Relaxed structures from a DFT study of the recoil ejection of H from the surface of Si(110), with one H on each top Si atom

They can include metastable forms, forms that only their symmetry keeps from distorting, and reference structures, such as a clean host or a free molecule. Many lattices were held, and may come from another functional. Learned potentials proposed many of the starting structures, and made any amorphous part.

A slab (24 H and 60 Si atoms), relaxed in r2SCAN with the first 24 atoms held:
84
Lattice="11.531 0 0 0 10.8715 0 0 0 24.1" pbc="T T F"
H 0 0.874 2
H 3.844 0.874 2
H 7.687 0.874 2
H 1.922 3.203 2
H 5.766 3.203 2
H 9.609 3.203 2
H 0 6.309 2
H 3.844 6.309 2
H 7.687 6.309 2
H 1.922 8.639 2
H 5.766 8.639 2
H 9.609 8.639 2
Si 0 0 3.214
Si 3.844 0 3.214
Si 7.687 0 3.214
Si 1.922 4.077 3.214
Si 5.766 4.077 3.214
Si 9.609 4.077 3.214
Si 0 5.436 3.214
Si 3.844 5.436 3.214
Si 7.687 5.436 3.214
Si 1.922 9.513 3.214
Si 5.766 9.513 3.214
Si 9.609 9.513 3.214
Si 0 1.359 5.127
Si 3.844 1.359 5.128
Si 7.688 1.359 5.128
Si 1.922 2.717 5.128
Si 5.766 2.718 5.128
Si 9.609 2.718 5.128
Si 0.001 6.794 5.128
Si 3.844 6.794 5.128
Si 7.688 6.794 5.128
Si 1.923 8.153 5.128
Si 5.766 8.153 5.128
Si 9.609 8.153 5.128
Si 0.001 -0.001 7.044
Si 3.844 -0.001 7.047
Si 7.689 0 7.048
Si 1.923 4.076 7.047
Si 5.766 4.077 7.047
Si 9.61 4.076 7.048
Si 0.001 5.435 7.048
Si 3.844 5.435 7.048
Si 7.688 5.435 7.048
Si 1.923 9.512 7.046
Si 5.767 9.512 7.047
Si 9.61 9.513 7.047
Si 0.002 1.357 8.964
Si 3.846 1.358 8.967
Si 7.689 1.359 8.968
Si 1.924 2.716 8.966
Si 5.767 2.718 8.967
Si 9.612 2.717 8.968
Si 0.001 6.795 8.968
Si 3.844 6.794 8.967
Si 7.689 6.794 8.968
Si 1.923 8.155 8.966
Si 5.766 8.153 8.967
Si 9.61 8.154 8.967
Si 1.924 4.083 10.876
Si 5.766 4.085 10.877
Si 9.611 4.085 10.879
Si 0.003 5.427 10.878
Si 3.845 5.427 10.878
Si 7.689 5.426 10.879
Si 1.923 9.522 10.877
Si 5.766 9.521 10.877
Si 9.61 9.522 10.879
Si 0.001 10.864 10.876
Si 3.845 10.863 10.878
Si 7.688 10.863 10.879
H 0.001 0.872 12.083
H 3.846 0.864 12.091
H 7.686 0.863 12.092
H 1.924 3.212 12.089
H 5.766 3.211 12.088
H 9.612 3.214 12.092
H 0.005 6.297 12.092
H 3.841 6.298 12.091
H 7.69 6.296 12.093
H 1.923 8.648 12.088
H 5.766 8.648 12.089
H 9.613 8.65 12.092
